Relaxed point defects in MgZn4Se5 (I-4)

Each is one defect in a periodic cell, named by the atoms that it adds and removes. Nearby atoms may have rearranged, and its site needn't be the most stable one. Unless it was free, the lattice is the bulk crystal's, which may come from another functional.

Se in place of one Mg atom (Mg4Se26Zn20, charge -1, atomic moments summing to 0.7 μB), loosely relaxed in r2SCAN+rVV10:
50
Lattice="0 9.0063 -5.7032 9.0063 0 -5.7032 -4.5031 -4.5031 -8.5548" pbc="T T T"
Zn 1.717 3.512 -17.107
Se 4.502 -0.019 -15.728
Se 2.594 5.347 -15.705
Se 0.896 1.78 -15.609
Zn -0.986 2.727 -14.352
Zn 2.734 0.871 -14.277
Mg 4.497 4.462 -14.285
Se 4.332 -3.917 -13.284
Se 1.818 -0.954 -12.948
Se -1.866 0.936 -12.905
Se 0.021 4.45 -12.866
Se 3.589 2.61 -12.79
Se 5.413 6.316 -12.826
Zn 3.499 -2.012 -11.545
Mg 0.007 0.015 -11.461
Zn -3.663 1.776 -11.488
Zn 7.181 5.31 -11.47
Zn 5.382 1.669 -11.395
Zn 1.804 3.594 -11.431
Zn -1.613 5.398 -11.357
Zn 3.609 7.201 -11.432
Se 6.346 3.488 -10.06
Se -2.675 3.586 -10.113
Se 2.679 5.413 -10.054
Se -0.884 -1.868 -10.015
Se 4.412 -0.083 -10.002
Se 0.928 1.853 -9.955
Se 7.944 7.023 -9.933
Zn -2.585 -0.749 -8.733
Zn 6.251 -0.901 -8.594
Zn 2.717 0.884 -8.565
Zn 8.099 2.638 -8.554
Zn -0.881 2.822 -8.617
Mg 4.514 4.451 -8.579
Zn 0.875 -2.731 -8.548
Zn 1.017 6.362 -8.51
Se 1.83 -0.944 -7.189
Se 7.154 0.871 -7.212
Se -1.795 1.036 -7.231
Se 0.028 4.536 -7.167
Se 3.527 2.642 -7.086
Se 1.775 8.136 -7.133
Se -3.183 -2.122 -6.811
Zn 5.411 1.735 -5.799
Mg -0.012 0.004 -5.711
Zn 1.748 3.602 -5.698
Se 4.506 -0.022 -4.318
Se -0.857 -1.836 -4.165
Se 0.946 1.837 -4.231
Zn 2.711 0.788 -2.858

Se in place of one Mg atom (Mg4Se26Zn20, charge -3, atomic moments summing to 0.7 μB), relaxed in r2SCAN+rVV10:
50
Lattice="0 9.0063 -5.7032 9.0063 0 -5.7032 -4.5031 -4.5031 -8.5548" pbc="T T T"
Zn 1.821 3.485 -17.167
Se 2.577 5.376 -15.751
Se 4.441 -0.091 -15.737
Se 0.893 1.82 -15.594
Zn 2.687 0.79 -14.272
Zn -0.968 2.746 -14.286
Mg 4.46 4.423 -14.323
Se 4.863 -3.422 -13.145
Se 1.776 -0.998 -12.899
Se -1.885 0.885 -12.909
Se 3.508 2.598 -12.802
Se -0.08 4.492 -12.801
Se 5.391 6.244 -12.819
Zn -2.07 5.592 -11.673
Zn 3.687 -1.981 -11.607
Zn -3.712 1.738 -11.485
Zn 3.575 7.147 -11.474
Mg -0.062 -0.034 -11.422
Zn 5.332 1.765 -11.37
Zn 1.728 3.601 -11.427
Zn 7.168 5.299 -11.35
Se -2.717 3.618 -10.189
Se -0.973 -1.938 -10.037
Se 4.416 -0.113 -10.03
Se 0.897 1.829 -9.958
Se 2.617 5.412 -10.028
Se 8.028 7.075 -10.017
Se 6.199 3.556 -9.918
Se -0.862 7.01 -9.741
Zn -3.123 -1.63 -8.819
Zn -0.887 3.001 -8.74
Zn 0.8 -2.786 -8.576
Zn 6.291 -0.933 -8.569
Zn 2.684 0.799 -8.578
Zn 7.977 2.571 -8.55
Mg 4.386 4.492 -8.466
Zn 0.997 6.387 -8.389
Se 1.758 -0.986 -7.185
Se 7.16 0.797 -7.161
Se 3.486 2.568 -7.066
Se 0.059 4.572 -7.092
Se 1.799 8.159 -7.071
Se -1.632 1.652 -6.947
Se -2.316 -1.027 -6.714
Zn 5.418 1.686 -5.801
Mg -0.156 -0.097 -5.679
Zn 1.694 3.493 -5.651
Se 4.509 -0.105 -4.344
Se 0.901 1.735 -4.178
Zn 2.743 0.73 -2.89

Mg in place of one Se atom (Mg6Se24Zn20, charge +2), relaxed in r2SCAN+rVV10:
50
Lattice="0 9.0063 -5.7032 9.0063 0 -5.7032 -4.5031 -4.5031 -8.5548" pbc="T T T"
Zn 1.762 3.53 -17.164
Se 4.42 -0.017 -15.769
Se 0.917 1.807 -15.679
Se 2.606 5.335 -15.71
Zn -0.937 2.665 -14.36
Zn 2.7 0.915 -14.286
Mg 4.504 4.49 -14.235
Se 1.82 -0.957 -12.968
Se -1.873 0.907 -12.949
Se -0.008 4.411 -12.887
Se 3.531 2.64 -12.786
Se 5.451 6.323 -12.767
Mg 6.008 -1.45 -11.842
Mg -0.042 -0.025 -11.482
Zn -3.648 1.734 -11.511
Zn 5.368 1.847 -11.439
Zn 1.764 3.593 -11.383
Zn -1.691 5.147 -11.377
Zn 7.269 5.437 -11.4
Zn 3.613 7.196 -11.419
Zn 3.209 -1.749 -11.227
Se 6.359 3.574 -10.075
Se -0.912 -1.918 -9.993
Se 4.556 -0.064 -10.01
Se 0.922 1.788 -9.965
Se -2.709 3.47 -10.031
Se 2.611 5.444 -10.039
Se 8.114 7.255 -9.98
Zn -2.704 -0.834 -8.887
Zn -0.863 2.729 -8.624
Zn 8.074 2.658 -8.619
Mg 4.483 4.468 -8.604
Zn 0.859 -2.767 -8.534
Zn 2.66 0.881 -8.539
Zn 0.921 6.268 -8.497
Zn 6.354 -0.911 -8.424
Mg -4.32 -4.207 -8.316
Se 1.869 -0.988 -7.229
Se -1.896 0.816 -7.205
Se -0.019 4.466 -7.157
Se 1.773 8.125 -7.155
Se 7.263 0.925 -7.117
Se 3.583 2.603 -7.124
Zn 5.392 1.692 -5.762
Zn 1.791 3.57 -5.756
Mg 0.088 -0.006 -5.732
Se -0.994 -1.886 -4.306
Se 4.494 -0.04 -4.302
Se 0.934 1.845 -4.259
Zn 2.696 0.827 -2.912

Mg in place of one Se atom (Mg6Se24Zn20, charge +4), relaxed in r2SCAN+rVV10:
50
Lattice="0 9.0063 -5.7032 9.0063 0 -5.7032 -4.5031 -4.5031 -8.5548" pbc="T T T"
Zn 1.774 3.557 -17.112
Se 4.546 -0.006 -15.695
Se 2.653 5.495 -15.691
Se 1.019 1.859 -15.576
Zn -0.863 2.764 -14.356
Zn 2.829 0.905 -14.266
Mg -4.38 4.49 -14.32
Mg 4.574 4.519 -14.274
Se -2.025 1.106 -13.009
Se 3.662 2.642 -12.788
Se 5.506 6.331 -12.77
Se 1.87 -0.867 -12.749
Se 0.014 4.363 -12.712
Zn 3.55 -2.371 -11.912
Zn 5.746 2.234 -11.747
Mg -0.314 0.114 -11.62
Zn -3.693 1.836 -11.393
Zn 1.952 3.622 -11.399
Zn 7.341 5.429 -11.381
Zn 3.757 7.221 -11.379
Zn -1.747 5.342 -11.309
Se 2.717 5.465 -10.069
Mg 1.777 -0.933 -9.976
Se 1.046 1.741 -9.998
Se -2.622 3.528 -10.015
Se 6.457 3.623 -9.996
Se -0.824 -1.79 -9.93
Se 8.076 7.252 -9.942
Zn -2.685 -0.794 -8.58
Zn -0.833 2.73 -8.587
Zn 8.227 2.718 -8.592
Mg 4.579 4.602 -8.598
Zn 0.98 6.293 -8.592
Zn 0.738 -2.914 -8.378
Zn 6.772 -1.044 -8.2
Zn 2.373 1.295 -8.046
Se 1.973 -0.949 -7.266
Se 1.926 8.114 -7.273
Se -3.371 -2.667 -7.155
Se -1.683 0.915 -7.199
Se 0.039 4.521 -7.205
Se 7.214 1.023 -7.148
Se 3.693 2.841 -6.969
Mg 0.107 0.005 -5.653
Zn 5.435 1.754 -5.656
Zn 1.747 3.69 -5.708
Se -0.872 -1.847 -4.253
Se 4.556 0.011 -4.27
Se 1.037 1.89 -4.246
Zn 2.791 0.924 -2.886

Mg in place of one Se atom (Mg6Se24Zn20, charge -2), loosely relaxed in r2SCAN+rVV10:
50
Lattice="0 9.0063 -5.7032 9.0063 0 -5.7032 -4.5031 -4.5031 -8.5548" pbc="T T T"
Zn 1.746 3.545 -17.073
Se 4.531 0.033 -15.655
Se 2.681 5.278 -15.674
Se 0.895 1.769 -15.611
Zn -0.943 2.716 -14.29
Zn 2.709 0.88 -14.235
Mg 4.551 4.484 -14.127
Se 0.019 4.466 -12.873
Se 5.419 6.506 -12.907
Se -1.909 0.979 -12.849
Se 1.979 -0.932 -12.743
Se 3.668 2.538 -12.669
Mg -0.033 -0.01 -11.453
Zn 1.788 3.583 -11.461
Zn 7.155 5.55 -11.522
Zn -3.657 1.849 -11.385
Zn -1.718 5.438 -11.429
Zn 3.638 7.129 -11.426
Zn 5.927 1.494 -10.983
Zn 4.198 -1.931 -10.942
Mg 3.317 0.603 -10.877
Se 6.426 3.753 -10.056
Se 1.046 1.782 -9.971
Se -2.648 3.602 -10.03
Se 2.668 5.367 -10.02
Se 8.063 7.231 -9.955
Se -0.893 -1.875 -9.949
Zn 5.211 -0.228 -9.429
Zn 0.812 6.28 -8.696
Zn 0.973 -2.73 -8.555
Zn -0.825 2.744 -8.643
Zn -2.672 -0.902 -8.532
Zn 8.042 2.779 -8.489
Mg 4.491 4.38 -8.535
Zn 3.247 0.641 -8.215
Se 7.001 0.934 -7.316
Se -1.703 0.96 -7.291
Se 1.814 8.034 -7.252
Se -3.499 -2.771 -7.22
Se -0.019 4.523 -7.162
Se 1.775 -0.994 -7.043
Se 3.537 2.726 -6.868
Mg 8.892 0.024 -5.874
Zn 5.468 1.795 -5.656
Mg -0.078 -0.066 -5.614
Zn 1.674 3.643 -5.633
Se 4.503 -0.031 -4.271
Se -1.1 -1.84 -4.17
Se 0.872 1.855 -4.176
Zn 2.714 0.883 -2.87

Mg in place of one Se atom (Mg6Se24Zn20, charge -4), loosely relaxed in r2SCAN+rVV10:
50
Lattice="0 9.0063 -5.7032 9.0063 0 -5.7032 -4.5031 -4.5031 -8.5548" pbc="T T T"
Zn 1.705 3.649 -17.088
Se 2.612 5.52 -15.874
Se 0.783 1.803 -15.764
Se 4.501 0.031 -15.635
Zn 2.585 0.975 -14.37
Zn -0.936 2.729 -14.297
Mg 4.435 4.715 -14.319
Mg -4.429 4.515 -14.178
Se 1.774 -0.814 -12.93
Se -1.993 1.01 -12.892
Se 3.479 2.752 -12.943
Se -0.094 4.572 -12.941
Se 5.439 -2.624 -12.769
Se 5.518 6.31 -12.66
Zn 1.679 3.674 -11.581
Mg -0.131 0.042 -11.502
Zn 3.57 7.206 -11.486
Zn -1.791 5.5 -11.407
Zn -3.683 1.856 -11.322
Zn 7.232 5.294 -11.285
Mg 3.083 0.829 -11.206
Zn 4.386 -1.381 -10.513
Zn 5.616 0.833 -10.524
Se 0.881 1.902 -10.112
Se 2.707 5.36 -10.093
Se -0.967 -1.823 -9.987
Se 6.395 3.441 -10.014
Se -2.694 3.658 -10.016
Se 8.034 7.179 -9.887
Se -0.855 7.111 -9.845
Zn 6.012 -0.818 -8.669
Zn 3.793 0.352 -8.678
Zn 0.943 -2.67 -8.623
Zn -0.9 2.695 -8.603
Mg 4.495 4.299 -8.608
Zn 0.962 6.179 -8.612
Zn -2.675 -0.869 -8.469
Zn 8.086 2.718 -8.461
Se 1.805 -0.922 -7.188
Se -1.832 0.996 -7.194
Se 1.823 8.048 -7.232
Se 3.479 2.594 -7.07
Se -0.002 4.473 -7.13
Se 7.249 0.927 -7.048
Zn 5.389 1.852 -5.772
Mg -0.062 -0.046 -5.708
Zn 1.782 3.59 -5.7
Se 4.464 0.018 -4.337
Se 0.892 1.843 -4.207
Zn 2.705 0.892 -2.887

Mg in place of one Se atom (Mg6Se24Zn20, charge +3, atomic moments summing to 0.3 μB), relaxed in r2SCAN+rVV10:
50
Lattice="0 9.0063 -5.7032 9.0063 0 -5.7032 -4.5031 -4.5031 -8.5548" pbc="T T T"
Zn 1.709 3.56 -17.143
Se 4.437 -0.016 -15.749
Se 0.91 1.815 -15.666
Se 2.621 5.349 -15.733
Zn 2.697 0.917 -14.298
Zn -0.918 2.654 -14.319
Mg 4.491 4.504 -14.234
Se 1.835 -0.966 -12.991
Se -1.873 0.911 -12.935
Se 0.004 4.425 -12.886
Se 3.537 2.631 -12.815
Se 5.438 6.323 -12.764
Mg 6.098 -1.293 -11.699
Mg -0.024 -0.04 -11.502
Zn -3.62 1.728 -11.491
Zn 5.337 1.872 -11.436
Zn 1.788 3.561 -11.407
Zn 7.229 5.385 -11.41
Zn 3.611 7.198 -11.415
Zn 3.15 -1.684 -11.183
Zn -1.469 5.087 -11.176
Se 6.345 3.562 -10.068
Se 2.623 5.416 -10.074
Se -0.9 -1.913 -9.975
Se 4.516 -0.033 -10.007
Se 0.91 1.786 -9.975
Se -2.712 3.467 -10.005
Se 8.046 7.149 -9.915
Zn -2.581 -0.624 -8.956
Zn -0.842 2.742 -8.616
Zn 8.093 2.693 -8.633
Mg 4.484 4.484 -8.6
Zn 0.889 -2.764 -8.544
Zn 2.619 0.931 -8.498
Zn 0.986 6.209 -8.504
Zn 6.267 -0.919 -8.44
Se 1.889 -0.99 -7.24
Se -1.861 0.854 -7.151
Se 7.149 0.959 -7.207
Se 1.847 8.078 -7.219
Se 3.568 2.637 -7.114
Se -0.019 4.472 -7.148
Mg -0.11 8.808 -5.856
Mg 0.156 -0.003 -5.72
Zn 5.345 1.705 -5.744
Zn 1.789 3.586 -5.746
Se -0.978 -1.853 -4.274
Se 4.477 -0.03 -4.304
Se 0.937 1.864 -4.246
Zn 2.701 0.875 -2.916

Mg in place of one Se atom (Mg6Se24Zn20, charge +1, atomic moments summing to 0.5 μB), relaxed in r2SCAN+rVV10:
50
Lattice="0 9.0063 -5.7032 9.0063 0 -5.7032 -4.5031 -4.5031 -8.5548" pbc="T T T"
Zn 1.797 3.559 -17.201
Se 4.401 0.016 -15.826
Se 0.929 1.834 -15.709
Se 2.614 5.371 -15.716
Zn -0.911 2.706 -14.371
Zn 2.717 0.934 -14.319
Mg 4.535 4.488 -14.259
Se 1.777 -0.911 -12.966
Se -1.874 0.931 -12.973
Se 3.548 2.645 -12.793
Se -0.018 4.409 -12.841
Se 5.458 6.334 -12.772
Mg 6.017 -1.536 -11.844
Zn -1.994 5.056 -11.556
Mg -0.102 -0.009 -11.45
Zn -3.652 1.764 -11.515
Zn 5.435 1.831 -11.507
Zn 1.773 3.59 -11.385
Zn 7.3 5.473 -11.401
Zn 3.612 7.194 -11.423
Zn 3.088 -1.622 -11.146
Se 6.368 3.58 -10.108
Se -0.964 -1.88 -9.954
Se 4.602 -0.065 -10.027
Se 0.952 1.779 -9.955
Se -2.667 3.387 -9.959
Se 2.623 5.44 -10.031
Se 8.159 7.336 -10.026
Zn -2.985 -1.137 -8.759
Zn -0.836 2.652 -8.552
Zn 8.066 2.665 -8.62
Mg 4.506 4.469 -8.615
Zn 0.81 -2.789 -8.541
Zn 2.686 0.862 -8.533
Zn 0.906 6.296 -8.512
Zn 6.441 -0.923 -8.426
Mg -4.136 -4.006 -8.221
Se 1.858 -0.998 -7.229
Se -1.885 0.741 -7.225
Se 0 4.468 -7.158
Se 1.781 8.145 -7.15
Se 7.314 0.922 -7.096
Se 3.598 2.604 -7.129
Zn 5.427 1.697 -5.779
Mg 0.062 -0.034 -5.7
Zn 1.794 3.57 -5.749
Se -0.986 -1.942 -4.313
Se 4.501 -0.024 -4.318
Se 0.945 1.836 -4.257
Zn 2.73 0.857 -2.883

Mg in place of one Se atom (Mg6Se24Zn20, charge -1, atomic moments summing to 0.5 μB), relaxed in r2SCAN+rVV10:
50
Lattice="0 9.0063 -5.7032 9.0063 0 -5.7032 -4.5031 -4.5031 -8.5548" pbc="T T T"
Zn 1.768 3.573 -17.09
Se 4.536 0.043 -15.66
Se 2.702 5.318 -15.65
Se 0.91 1.796 -15.62
Zn -0.943 2.697 -14.283
Zn 2.73 0.913 -14.249
Mg 4.62 4.494 -14.128
Se -1.887 0.934 -12.871
Se 5.442 6.501 -12.87
Se 5.45 -2.696 -12.85
Se 1.874 -0.942 -12.846
Se -0.016 4.448 -12.842
Se 3.677 2.556 -12.669
Zn 7.157 5.524 -11.485
Mg -0.041 -0.01 -11.408
Zn -3.627 1.833 -11.413
Zn 1.786 3.597 -11.438
Zn -1.747 5.455 -11.397
Zn 3.661 7.071 -11.373
Zn 3.705 -1.921 -11.305
Zn 6.016 1.503 -11.128
Mg 3.429 0.693 -10.817
Se 6.393 3.715 -10.053
Se 1.115 1.751 -9.962
Se -2.61 3.579 -10.04
Se 2.621 5.372 -9.968
Se -0.907 -1.893 -9.931
Se 8.078 7.224 -9.945
Zn 5.494 0.067 -9.232
Zn -0.759 2.776 -8.655
Zn 0.769 6.322 -8.644
Zn 0.921 -2.777 -8.541
Zn -2.685 -0.899 -8.548
Zn 8.07 2.806 -8.518
Mg 4.473 4.394 -8.514
Zn 3.269 0.382 -8.168
Se -1.628 0.944 -7.345
Se 7.029 0.973 -7.302
Se 1.812 8.06 -7.22
Se -0.018 4.529 -7.142
Se 1.766 -1.094 -6.999
Se 3.481 2.616 -6.987
Mg 8.908 0.033 -5.83
Zn 5.378 1.777 -5.708
Zn 1.703 3.604 -5.666
Mg -0.06 -0.067 -5.601
Se 4.501 -0.037 -4.267
Se -1.152 -1.801 -4.15
Se 0.882 1.852 -4.183
Zn 2.713 0.878 -2.869

Mg in place of one Se atom (Mg6Se24Zn20, charge -3, atomic moments summing to 0.5 μB), loosely relaxed in r2SCAN+rVV10:
50
Lattice="0 9.0063 -5.7032 9.0063 0 -5.7032 -4.5031 -4.5031 -8.5548" pbc="T T T"
Zn 1.768 3.693 -17.086
Se 2.678 5.579 -15.86
Se 0.808 1.839 -15.775
Se 4.506 0.041 -15.631
Zn 2.578 0.979 -14.368
Zn -0.932 2.714 -14.3
Mg 4.453 4.667 -14.302
Mg 4.547 -4.438 -14.121
Se -1.98 0.949 -12.955
Se 1.746 -0.82 -12.949
Se 3.454 2.762 -12.919
Se -0.106 4.563 -12.934
Se 5.39 -2.541 -12.662
Se 5.531 6.333 -12.704
Mg -0.155 0.019 -11.499
Zn 1.653 3.686 -11.539
Zn -3.657 1.816 -11.377
Zn -1.791 5.499 -11.401
Zn 3.627 7.142 -11.418
Zn 7.211 5.278 -11.33
Mg 3.007 0.842 -11.228
Zn 5.685 0.954 -10.758
Zn 4.415 -1.187 -10.507
Se 0.864 1.882 -10.098
Se -0.964 -1.834 -9.953
Se 6.376 3.415 -10.014
Se -2.69 3.627 -10.046
Se 2.686 5.349 -10.036
Se 8.035 7.153 -9.908
Se -0.88 7.129 -9.835
Zn 6.04 -0.665 -8.699
Zn 0.957 -2.706 -8.625
Zn 3.568 0.148 -8.61
Zn -0.905 2.734 -8.612
Mg 4.502 4.313 -8.579
Zn 0.946 6.232 -8.573
Zn -2.69 -0.881 -8.466
Zn 8.11 2.741 -8.463
Se -1.764 0.973 -7.219
Se 3.495 2.466 -7.18
Se 1.802 8.087 -7.181
Se 1.82 -1.011 -7.111
Se 7.229 0.942 -7.071
Se 0.01 4.468 -7.136
Zn 5.364 1.831 -5.767
Zn 1.811 3.513 -5.776
Mg -0.022 -0.048 -5.679
Se 4.482 0.009 -4.313
Se 0.917 1.846 -4.203
Zn 2.721 0.887 -2.863

Zn in place of one Se atom (Mg5Se24Zn21, charge +4), relaxed in r2SCAN+rVV10:
50
Lattice="0 9.0063 -5.7032 9.0063 0 -5.7032 -4.5031 -4.5031 -8.5548" pbc="T T T"
Zn 1.694 3.557 -17.127
Se 4.432 -0.018 -15.746
Se 0.903 1.82 -15.65
Se 2.627 5.342 -15.74
Zn 2.693 0.914 -14.304
Zn -0.904 2.651 -14.274
Mg 4.492 4.528 -14.241
Se 1.859 -0.97 -12.993
Se -1.867 0.913 -12.912
Se 0.002 4.448 -12.88
Se 3.514 2.653 -12.846
Se 5.443 6.291 -12.716
Mg 8.798 8.636 -11.693
Mg -0.011 -0.057 -11.514
Zn -3.614 1.719 -11.483
Zn 5.304 1.979 -11.472
Zn 1.781 3.563 -11.422
Zn 3.631 7.219 -11.384
Zn 7.24 5.382 -11.35
Zn 6.403 -0.632 -11.184
Zn 3.086 -1.66 -11.132
Zn -1.384 5.057 -11.1
Se 2.637 5.409 -10.093
Se -0.899 -1.901 -9.961
Se 4.452 -0.003 -10.008
Se 0.912 1.787 -9.979
Se -2.718 3.472 -9.998
Se 6.36 3.553 -10.042
Se 8.043 7.148 -9.875
Zn -2.546 -0.534 -9.011
Zn -0.795 2.85 -8.665
Zn 0.896 -2.769 -8.558
Zn 8.132 2.686 -8.639
Mg 4.499 4.502 -8.601
Zn 6.166 -0.914 -8.353
Zn 2.535 1.028 -8.39
Zn 1.171 6.164 -8.39
Se 1.951 -1.007 -7.276
Se -1.831 0.87 -7.167
Se 7.12 0.975 -7.226
Se 1.891 8.108 -7.199
Se 3.588 2.684 -7.082
Se -0.01 4.499 -7.12
Mg 0.254 -0.051 -5.741
Zn 5.345 1.707 -5.72
Zn 1.797 3.598 -5.72
Se 4.48 -0.017 -4.287
Se 0.941 1.847 -4.269
Se -0.987 -1.859 -4.247
Zn 2.706 0.907 -2.923

Zn in place of one Se atom (Mg5Se24Zn21, charge -2), relaxed in r2SCAN+rVV10:
50
Lattice="0 9.0063 -5.7032 9.0063 0 -5.7032 -4.5031 -4.5031 -8.5548" pbc="T T T"
Zn 1.733 3.586 -17.108
Se 2.595 5.447 -15.806
Se 4.512 0.028 -15.676
Se 0.88 1.785 -15.684
Mg 4.532 4.633 -14.364
Zn 2.716 0.961 -14.265
Zn -0.916 2.677 -14.273
Se 1.663 -0.853 -13.006
Se -1.905 0.883 -12.93
Se 3.591 2.789 -12.914
Se -0.062 4.442 -12.798
Se 5.473 6.319 -12.686
Se 5.358 -2.434 -12.581
Zn 5.531 1.815 -11.675
Mg -0.061 0.059 -11.384
Zn -3.601 1.795 -11.409
Zn 1.802 3.557 -11.417
Zn 7.302 5.399 -11.365
Zn -1.795 5.531 -11.385
Zn 3.588 7.105 -11.345
Zn 3.12 -1.276 -11.092
Zn 4.935 0.101 -10.293
Se -2.607 3.605 -10.081
Se 6.393 3.582 -10.059
Se 1.136 1.76 -9.974
Se -0.954 -1.862 -9.914
Se 2.618 5.376 -9.949
Se 8.092 7.212 -9.906
Zn -0.681 2.768 -8.775
Zn 3.175 -0.088 -8.725
Zn 0.828 6.338 -8.558
Zn 0.862 -2.848 -8.548
Zn -2.722 -0.87 -8.493
Zn 8.113 2.736 -8.549
Mg 4.474 4.322 -8.54
Mg -4.386 -4.354 -8.365
Zn 5.901 -0.591 -8.244
Se -1.65 1.034 -7.393
Se 3.499 2.377 -7.234
Se 0.036 4.494 -7.152
Se 1.748 -1.12 -7.056
Se 1.825 8.111 -7.142
Se 7.293 1.022 -7.011
Zn 5.331 1.798 -5.774
Zn 1.857 3.496 -5.813
Mg -0.107 -0.011 -5.656
Se 4.479 -0.024 -4.303
Se 0.934 1.842 -4.231
Se -1.058 -1.769 -4.088
Zn 2.724 0.888 -2.855

Zn in place of one Se atom (Mg5Se24Zn21, charge -4), loosely relaxed in r2SCAN+rVV10:
50
Lattice="0 9.0063 -5.7032 9.0063 0 -5.7032 -4.5031 -4.5031 -8.5548" pbc="T T T"
Zn 1.781 3.697 -17.011
Se 4.511 -0.003 -15.676
Se 0.859 1.773 -15.75
Zn 2.643 0.924 -14.326
Zn -0.866 2.684 -14.282
Mg 4.425 4.756 -14.349
Mg -4.429 4.483 -14.193
Se 1.834 -0.927 -13.003
Se 3.535 2.768 -13.013
Se 0.03 4.503 -12.905
Se -1.859 0.985 -12.803
Se 5.515 6.272 -12.626
Zn 5.023 1.283 -11.567
Zn 1.827 3.575 -11.498
Zn 3.591 7.226 -11.47
Zn 3.91 -1.186 -11.441
Mg 0.101 0.022 -11.448
Zn -1.711 5.438 -11.427
Zn -3.63 1.831 -11.337
Zn 7.206 5.27 -11.177
Se 2.672 -3.335 -10.206
Se 6.348 3.319 -10.063
Se 2.761 5.353 -10.072
Se -0.889 -1.837 -10.012
Se 0.819 1.958 -9.993
Se -2.713 3.677 -10.027
Se 8.067 7.182 -9.858
Se -0.79 7.048 -9.848
Zn 4.573 0.107 -9.621
Zn 2.678 0.889 -8.679
Zn 0.975 -2.683 -8.601
Zn 6.25 -1.028 -8.623
Zn -2.636 -0.89 -8.592
Zn -0.941 2.798 -8.569
Mg 4.535 4.26 -8.595
Zn 1.032 6.15 -8.561
Zn 8.048 2.669 -8.472
Se -1.825 0.971 -7.262
Se 1.873 8.031 -7.199
Se -3.452 -2.655 -7.14
Se 1.718 -0.919 -7.087
Se 7.236 0.864 -7.065
Se -0.003 4.508 -7.06
Se 3.411 2.67 -6.983
Zn 5.362 1.79 -5.794
Mg -0.146 -0.013 -5.634
Zn 1.741 3.638 -5.579
Se 4.499 -0.008 -4.311
Se 0.897 1.82 -4.162
Zn 2.742 0.871 -2.874

Zn in place of one Se atom (Mg5Se24Zn21, charge +1, atomic moments summing to 0.5 μB), relaxed in r2SCAN+rVV10:
50
Lattice="0 9.0063 -5.7032 9.0063 0 -5.7032 -4.5031 -4.5031 -8.5548" pbc="T T T"
Zn 1.748 3.526 -17.114
Se 4.511 0.032 -15.678
Se 2.596 5.306 -15.675
Se 0.928 1.802 -15.602
Zn -0.903 2.71 -14.272
Mg 4.532 -4.416 -14.222
Zn 2.737 0.897 -14.23
Mg 4.509 4.447 -14.228
Se 1.794 -0.954 -12.916
Se -1.87 0.924 -12.916
Se -0.03 4.467 -12.808
Se 5.449 6.398 -12.846
Se 5.384 -2.56 -12.678
Se 3.634 2.586 -12.687
Zn 7.295 5.492 -11.465
Mg -0.058 -0.047 -11.43
Zn -3.617 1.786 -11.441
Zn 5.623 1.894 -11.377
Zn 1.809 3.625 -11.429
Zn -1.818 5.384 -11.409
Zn 3.649 7.232 -11.408
Zn 3.386 -1.899 -11.349
Zn 4.521 -0.016 -10.143
Se 2.674 5.448 -10.055
Se 0.919 1.837 -10.005
Se -2.671 3.565 -10.049
Se 6.421 3.71 -10.038
Se -0.973 -1.86 -9.902
Se 8.083 7.216 -9.947
Zn 0.827 -2.8 -8.569
Zn -0.887 2.754 -8.61
Zn 8.155 2.793 -8.591
Mg 4.499 4.491 -8.567
Zn 0.936 6.297 -8.56
Zn -2.752 -0.885 -8.533
Zn 6.547 -0.894 -8.449
Zn 2.453 0.897 -8.447
Se 1.85 -1.024 -7.199
Se -1.784 0.952 -7.221
Se 7.18 1.021 -7.188
Se 0.023 4.505 -7.177
Se 1.837 8.094 -7.172
Se 3.557 2.593 -7.143
Mg 0.034 0.013 -5.721
Zn 5.358 1.746 -5.722
Zn 1.783 3.601 -5.73
Se -0.898 -1.855 -4.269
Se 4.502 -0.011 -4.273
Se 0.951 1.858 -4.239
Zn 2.72 0.892 -2.848

Zn in place of one Se atom (Mg5Se24Zn21, charge +3, atomic moments summing to 0.5 μB), relaxed in r2SCAN+rVV10:
50
Lattice="0 9.0063 -5.7032 9.0063 0 -5.7032 -4.5031 -4.5031 -8.5548" pbc="T T T"
Zn 1.727 3.585 -17.109
Se 4.461 -0.008 -15.705
Se 2.656 5.389 -15.735
Se 0.925 1.84 -15.633
Zn 2.713 0.933 -14.269
Zn -0.904 2.667 -14.279
Mg 4.504 4.524 -14.221
Se 1.861 -0.947 -12.958
Se -1.847 0.908 -12.912
Se -0.003 4.471 -12.879
Se 3.537 2.665 -12.794
Se 5.452 6.342 -12.741
Zn 6.125 -1.237 -11.66
Mg -0.007 -0.047 -11.46
Zn -3.58 1.725 -11.453
Zn 5.343 1.905 -11.42
Zn 1.77 3.588 -11.402
Zn 7.229 5.392 -11.367
Zn 3.624 7.233 -11.394
Zn 3.258 -1.669 -11.212
Zn -1.477 5.167 -11.174
Se 2.643 5.429 -10.075
Se 4.536 0.002 -10.002
Se 0.923 1.804 -9.963
Se -2.694 3.511 -10.008
Se 6.349 3.576 -10.03
Se -0.921 -1.899 -9.933
Se 8.062 7.138 -9.864
Zn -2.587 -0.628 -8.85
Zn 0.91 -2.735 -8.554
Zn 8.119 2.719 -8.612
Zn -0.826 2.781 -8.615
Mg 4.491 4.514 -8.571
Zn 2.627 0.959 -8.479
Zn 1.012 6.21 -8.509
Zn 6.245 -0.885 -8.428
Se 1.903 -0.966 -7.228
Se 7.149 0.986 -7.193
Se 1.868 8.074 -7.215
Se -1.853 0.898 -7.119
Se 3.59 2.656 -7.092
Se -0.016 4.502 -7.128
Mg -0.165 8.689 -5.926
Mg 0.152 0.016 -5.72
Zn 5.364 1.734 -5.706
Zn 1.798 3.6 -5.738
Se -0.986 -1.806 -4.254
Se 4.493 -0.006 -4.272
Se 0.946 1.878 -4.239
Zn 2.705 0.897 -2.897
